Relaxed structures from a DFT study of Ge on Al's site in Al2O3 (R-3c)

They can include metastable forms, forms that only their symmetry keeps from distorting, and reference structures, such as a clean host or a free molecule. Many lattices were held, and may come from another functional. Learned potentials proposed many of the starting structures, and made any amorphous part.

A supercell with the defect (75 Al, 1 Ge and 114 O atoms, charge -2, net moment 1 μB), relaxed in HSE06:
190
Lattice="4.7596 10.9917 -4.3321 7.1393 -9.6178 -4.3321 -11.8989 -1.374 -4.3321" pbc="T T T"
Al -0.014 -0.005 -11.083
Al -0.019 -2.735 -10.59
Al -2.381 1.35 -10.59
Al 2.375 1.367 -10.6
O -3.113 -5.396 -9.762
O -0.909 -4.163 -9.817
O -3.099 -2.874 -9.777
O 1.645 -2.856 -9.757
O 4.027 -1.255 -9.755
O -0.72 -1.247 -9.777
O -3.319 -0.001 -9.777
O 1.471 0.001 -9.762
O -0.699 1.294 -9.817
O 4.026 1.266 -9.756
O 1.654 2.839 -9.75
O -3.108 2.852 -9.757
O -0.929 4.12 -9.752
O 6.204 0.006 -9.749
O -3.134 5.359 -9.744
Al -4.757 -5.498 -8.906
Al 0 -5.486 -8.918
Al 2.381 -1.372 -8.906
Al 7.142 -1.371 -8.915
Al -4.762 2.746 -8.906
Al -0.008 2.742 -8.918
Al 4.758 2.746 -8.912
Al -2.432 6.848 -8.908
Al -2.379 -1.374 -8.721
Al -2.378 -4.127 -8.458
Al -4.764 0.001 -8.459
Al 0.004 0.003 -8.458
Al 9.52 0 -8.489
Al -4.761 -8.248 -8.426
Al 2.376 -4.113 -8.421
Al 4.764 0 -8.426
Al -2.385 4.113 -8.421
Al 2.371 4.087 -8.431
Al -4.77 8.253 -8.426
O -1.561 -2.726 -7.733
O -3.959 -1.407 -7.733
O -1.618 0.011 -7.733
O -3.831 -9.624 -7.599
O -6.415 -8.358 -7.598
O -1.661 -8.354 -7.588
O -4.036 -6.773 -7.585
O 0.723 -6.749 -7.583
O -6.224 -5.513 -7.594
O -1.463 -5.51 -7.594
O 3.303 -5.473 -7.565
O -4.046 -4.265 -7.61
O 0.734 -4.238 -7.588
O 5.499 -4.222 -7.588
O -6.416 -2.638 -7.589
O 3.128 -2.634 -7.594
O 7.873 -2.637 -7.598
O 0.957 -1.372 -7.61
O 5.686 -1.378 -7.598
O 10.442 -1.371 -7.617
O -6.419 -0.1 -7.595
O 3.125 -0.11 -7.585
O 7.871 -0.114 -7.617
O -4.049 1.514 -7.61
O 0.744 1.487 -7.595
O 5.491 1.493 -7.599
O 10.246 1.484 -7.616
O 3.306 2.737 -7.588
O 8.06 2.744 -7.598
O -6.226 2.76 -7.585
O -1.456 2.754 -7.588
O -4.042 4.025 -7.594
O 0.724 4 -7.584
O 5.486 4.01 -7.585
O -6.409 5.613 -7.598
O -1.67 5.595 -7.565
O 3.105 5.566 -7.585
O -3.852 6.873 -7.588
O -6.412 8.136 -7.598
O -1.677 8.125 -7.577
O -4.029 9.732 -7.585
O 0.91 6.834 -7.533
Al -4.712 -2.724 -6.788
Al -0.044 -2.72 -6.788
Al 9.523 -2.733 -6.751
Al -2.382 1.32 -6.788
Al 7.151 1.363 -6.751
Al -7.136 -6.884 -6.739
Al -2.39 -6.871 -6.743
Al 2.37 -6.852 -6.729
Al 4.771 -2.739 -6.739
Al -7.134 1.383 -6.743
Al 2.387 1.365 -6.743
Al -4.773 5.5 -6.739
Al -0.01 5.478 -6.729
Al 4.755 5.489 -6.74
Al -2.382 9.625 -6.74
Al 2.383 -9.611 -6.251
Al -4.777 -5.477 -6.253
Al -0.005 -5.482 -6.272
Al 4.77 -5.498 -6.262
Al -7.123 -1.377 -6.272
Al 2.373 -1.399 -6.253
Al 7.161 -1.364 -6.258
Al -0.009 2.735 -6.272
Al 4.768 2.746 -6.268
Al -9.521 2.755 -6.268
Al -4.734 2.753 -6.253
Al -2.383 6.879 -6.262
Al 2.373 6.869 -6.251
Al 7.134 6.862 -6.262
Ge -2.379 -1.374 -5.508
O 6.369 0.121 -5.485
O 4.037 -9.724 -5.444
O 1.643 -8.133 -5.407
O 6.423 -8.125 -5.418
O -0.919 -6.875 -5.424
O 3.841 -6.864 -5.414
O -3.116 -5.67 -5.412
O 1.65 -5.623 -5.413
O 6.42 -5.608 -5.423
O -5.61 -4.065 -5.421
O -0.733 -4.008 -5.423
O 4.066 -4.021 -5.412
O -3.503 -3.084 -5.396
O 1.566 -2.827 -5.421
O -8.074 -2.739 -5.413
O 6.224 -2.744 -5.425
O -10.244 -1.479 -5.407
O -5.483 -1.484 -5.423
O -0.338 -1.493 -5.397
O 4.037 -1.492 -5.42
O -7.873 0.111 -5.424
O 1.709 0.135 -5.412
O -3.298 0.453 -5.396
O -10.435 1.376 -5.424
O -5.731 1.412 -5.412
O -0.922 1.368 -5.423
O 3.854 1.386 -5.418
O -7.886 2.644 -5.418
O 1.654 2.641 -5.425
O 6.404 2.646 -5.43
O -3.094 2.769 -5.421
O -5.486 4.241 -5.42
O -0.714 4.239 -5.414
O 4.03 4.227 -5.423
O -3.31 5.531 -5.412
O 1.463 5.489 -5.407
O 6.213 5.488 -5.423
O 4.032 6.743 -5.417
O -0.736 6.757 -5.414
O 6.415 8.349 -5.413
O 1.644 8.358 -5.444
O 3.84 9.61 -5.444
Al 4.762 -8.248 -4.583
Al -2.377 -4.201 -4.555
Al 2.425 -4.157 -4.576
Al -9.519 0.003 -4.58
Al -4.828 0.036 -4.555
Al 0.067 0.041 -4.555
Al 4.769 -0.005 -4.586
Al 2.383 4.12 -4.579
Al -2.372 4.178 -4.576
Al 4.756 8.244 -4.583
Al 2.377 -6.884 -4.094
Al -4.808 -2.819 -4.108
Al 0.086 -2.755 -4.108
Al 4.771 -2.749 -4.089
Al -7.164 1.399 -4.099
Al 2.415 1.383 -4.099
Al -2.417 1.451 -4.108
Al 0.014 5.5 -4.094
Al 4.758 5.499 -4.094
O 3.114 -5.399 -3.256
O -6.25 0.024 -3.253
O 3.314 0 -3.251
O 0.767 1.279 -3.253
O 3.116 2.867 -3.256
O 0.924 4.119 -3.253
O 3.101 5.381 -3.267
O 0.942 -4.142 -3.245
O -1.6 -2.934 -3.237
O 3.129 -2.872 -3.232
O -4.12 -1.269 -3.237
O 0.766 -1.256 -3.201
O -1.418 0.081 -3.237
O -4.054 1.291 -3.201
O -1.643 2.885 -3.245
Al -2.379 -1.374 -2.572
Al 2.401 -1.375 -2.397
Al 0.008 2.746 -2.408
Al 0.005 -0.007 -1.919
